Relaxed crystal structures

NiTeO4 (P21/c), relaxed in r2SCAN:
{"group": "P2_1/c", "cell": {"a": 6.084, "b": 4.649, "c": 5.575, "beta": 123.62}, "sites": [["Ni", "2a", 0, 0, 0], ["Te", "2b", 0.5, 0, 0], ["O", "4e", 0.1725, 0.3146, 0.3138], ["O", "4e", 0.6507, 0.2825, 0.3197]]}

NiPdF4 (P21/c), relaxed in r2SCAN:
{"group": "P2_1/c", "cell": {"a": 6.443, "b": 4.913, "c": 5.679, "beta": 124.33}, "sites": [["Ni", "2a", 0, 0, 0], ["Pd", "2b", 0.5, 0, 0], ["F", "4e", 0.127, 0.302, 0.2908], ["F", "4e", 0.6594, 0.3416, 0.2803]]}

NiPdF4 (P-421m), relaxed in r2SCAN:
{"group": "P-42_1m", "cell": {"a": 4.825, "c": 6.432}, "sites": [["Ni", "2c", 0, 0.5, 0.1182], ["Pd", "2c", 0, 0.5, 0.6317], ["F", "4e", 0.2954, 0.7954, 0.1074], ["F", "4e", 0.3124, 0.8124, 0.6428]]}

NiMnS4 (P21/c), relaxed in r2SCAN:
{"group": "P2_1/c", "cell": {"a": 5.876, "b": 5.869, "c": 5.872, "beta": 90.09}, "sites": [["Ni", "2a", 0, 0, 0], ["Mn", "2d", 0.5, 0, 0.5], ["S", "4e", 0.094, 0.1075, 0.3934], ["S", "4e", 0.3859, 0.5949, 0.403]]}

MgNiS4 (P21/c), relaxed in r2SCAN:
{"group": "P2_1/c", "cell": {"a": 5.922, "b": 5.892, "c": 5.895, "beta": 89.93}, "sites": [["Ni", "2a", 0, 0, 0], ["Mg", "2d", 0.5, 0, 0.5], ["S", "4e", 0.0873, 0.1095, 0.392], ["S", "4e", 0.3837, 0.5919, 0.405]]}

NiFeS4 (P21/c), relaxed in HSE06:
{"group": "P2_1/c", "cell": {"a": 5.604, "b": 5.582, "c": 5.572, "beta": 90.08}, "sites": [["Ni", "2a", 0, 0, 0], ["Fe", "2d", 0.5, 0, 0.5], ["S", "4e", 0.1163, 0.1013, 0.398], ["S", "4e", 0.4029, 0.6135, 0.3864]]}

MgNiS4 (P21/c), relaxed in r2SCAN:
{"group": "P2_1/c", "cell": {"a": 7.433, "b": 4.776, "c": 6.951, "beta": 121.72}, "sites": [["Ni", "2a", 0, 0, 0], ["Mg", "2b", 0.5, 0, 0], ["S", "4e", 0.1813, 0.1669, 0.386], ["S", "4e", 0.7163, 0.1824, 0.4029]]}

NiReO4 (P21/c), relaxed in r2SCAN:
{"group": "P2_1/c", "cell": {"a": 6.013, "b": 4.55, "c": 5.539, "beta": 123.67}, "sites": [["Ni", "2a", 0, 0, 0], ["Re", "2b", 0.5, 0, 0], ["O", "4e", 0.1775, 0.3045, 0.3086], ["O", "4e", 0.6439, 0.2762, 0.3182]]}

LiNiF4 (P-421m), relaxed in HSE06:
{"group": "P-42_1m", "cell": {"a": 4.671, "c": 5.764}, "sites": [["Ni", "2c", 0, 0.5, 0.1206], ["Li", "2c", 0, 0.5, 0.6178], ["F", "4e", 0.3113, 0.8113, 0.1093], ["F", "4e", 0.317, 0.817, 0.6534]]}

NiOsS4 (P21/c), relaxed in r2SCAN:
{"group": "P2_1/c", "cell": {"a": 5.664, "b": 5.664, "c": 5.666, "beta": 90.2}, "sites": [["Ni", "2a", 0, 0, 0], ["Os", "2d", 0.5, 0, 0.5], ["S", "4e", 0.1114, 0.1064, 0.3963], ["S", "4e", 0.3953, 0.6136, 0.3853]]}

NiMnF4 (P-421m), relaxed in HSE06:
{"group": "P-42_1m", "cell": {"a": 4.789, "c": 6.386}, "sites": [["Ni", "2c", 0, 0.5, 0.1196], ["Mn", "2c", 0, 0.5, 0.6294], ["F", "4e", 0.2986, 0.7986, 0.1149], ["F", "4e", 0.3086, 0.8086, 0.6369]]}

AgNiF4 (P21/c), relaxed in HSE06:
{"group": "P2_1/c", "cell": {"a": 6.826, "b": 4.884, "c": 5.772, "beta": 127.22}, "sites": [["Ni", "2a", 0, 0, 0], ["Ag", "2b", 0.5, 0, 0], ["F", "4e", 0.1356, 0.2953, 0.3169], ["F", "4e", 0.6743, 0.3264, 0.268]]}
